Relaxed point defects in KHgSbS3 (C2/c)

Each is one defect in a periodic cell, named by the atoms that it adds and removes. Nearby atoms may have rearranged, and its site needn't be the most stable one. Unless it was free, the lattice is the bulk crystal's, which may come from another functional.

Sb in place of one Hg atom (Hg15K16S48Sb17, charge +1), loosely relaxed in r2SCAN+rVV10:
96
Lattice="9.0158 -8.5815 -0.2021 9.0158 8.5815 -0.2021 4.6757 0 16.2816" pbc="T T T"
K 14.564 2.755 0.902
K 10.122 -1.49 1.05
K 5.518 2.659 1.118
K 10.039 7.01 1.062
S 8.265 -4.09 1.246
Sb 14.718 -1.409 1.193
Sb 10.178 -5.651 1.255
S 16.548 0.245 1.301
Sb 10.178 2.854 1.311
S 12.056 -4.041 1.376
Sb 5.859 -1.517 1.404
S 12.793 0.13 1.431
S 12.017 4.499 1.447
S 7.571 0.228 1.509
S 8.219 4.329 1.509
S 3.83 -0.121 1.678
S 14.777 -2.086 3.491
S 10.184 -6.285 3.583
S 10.26 2.183 3.623
S 6.04 -2.325 3.708
Hg 16.939 0.546 3.706
Hg 12.581 -3.849 3.752
Hg 12.411 0.354 3.824
Sb 7.939 -4.038 3.916
Hg 7.93 0.695 3.917
Hg 12.27 4.729 3.869
Hg 7.924 4.756 3.927
Hg 3.44 0.366 4.033
S 14.72 2.323 4.031
S 9.853 -2.318 4.129
S 10.096 6.498 4.147
S 5.606 2.178 4.219
S 17.338 0.249 6.109
S 12.851 -4.077 6.172
S 12.044 -0.102 6.187
S 12.824 4.545 6.236
S 8.296 0.228 6.323
S 7.636 4.324 6.347
Sb 10.014 -1.507 6.436
S 3.062 0.122 6.43
Sb 14.703 2.937 6.366
Sb 10.146 7.171 6.445
Sb 5.671 2.857 6.528
S 7.597 -4.084 6.597
K 14.841 -1.576 6.579
K 10.309 -5.826 6.722
K 10.346 2.665 6.731
K 5.742 -1.488 6.788
K 16.855 1.59 9.137
K 12.363 -2.731 9.194
Sb 17.036 -2.843 9.332
K 12.337 5.873 9.257
S 19.573 -0.019 9.418
Sb 12.504 1.423 9.446
K 7.852 1.558 9.356
Sb 12.526 -7.126 9.46
S 15.08 -4.337 9.496
S 14.341 -0.206 9.534
Sb 7.968 -2.83 9.576
S 10.552 -0.073 9.608
S 15.033 4.254 9.562
S 9.81 -4.466 9.665
S 9.833 4.08 9.661
S 5.323 -0.204 9.774
S 17.077 -2.144 11.618
S 12.566 -6.429 11.739
S 12.553 2.116 11.729
Hg 14.784 -4.74 11.922
S 8.047 -2.177 11.886
Hg 14.768 -0.619 11.95
Hg 19.285 -0.439 11.851
Hg 14.767 3.843 11.984
Hg 10.269 -4.846 12.064
Hg 10.268 -0.527 12.051
Hg 10.271 3.679 12.068
S 12.482 -2.173 12.233
Hg 5.774 -0.623 12.183
S 16.977 2.153 12.176
S 12.466 6.437 12.3
S 7.974 2.121 12.399
S 14.516 -4.327 14.343
S 18.991 -0.018 14.281
S 15.213 -0.202 14.361
S 14.47 4.243 14.409
S 10.722 -4.466 14.466
Sb 12.566 -2.832 14.541
S 9.986 -0.078 14.493
Sb 17.026 1.458 14.456
S 10.704 4.079 14.479
S 6.194 -0.207 14.602
Sb 12.518 5.738 14.586
K 17.213 -2.711 14.651
Sb 8.037 1.416 14.678
K 12.694 -6.993 14.771
K 12.681 1.555 14.767
K 8.17 -2.73 14.926
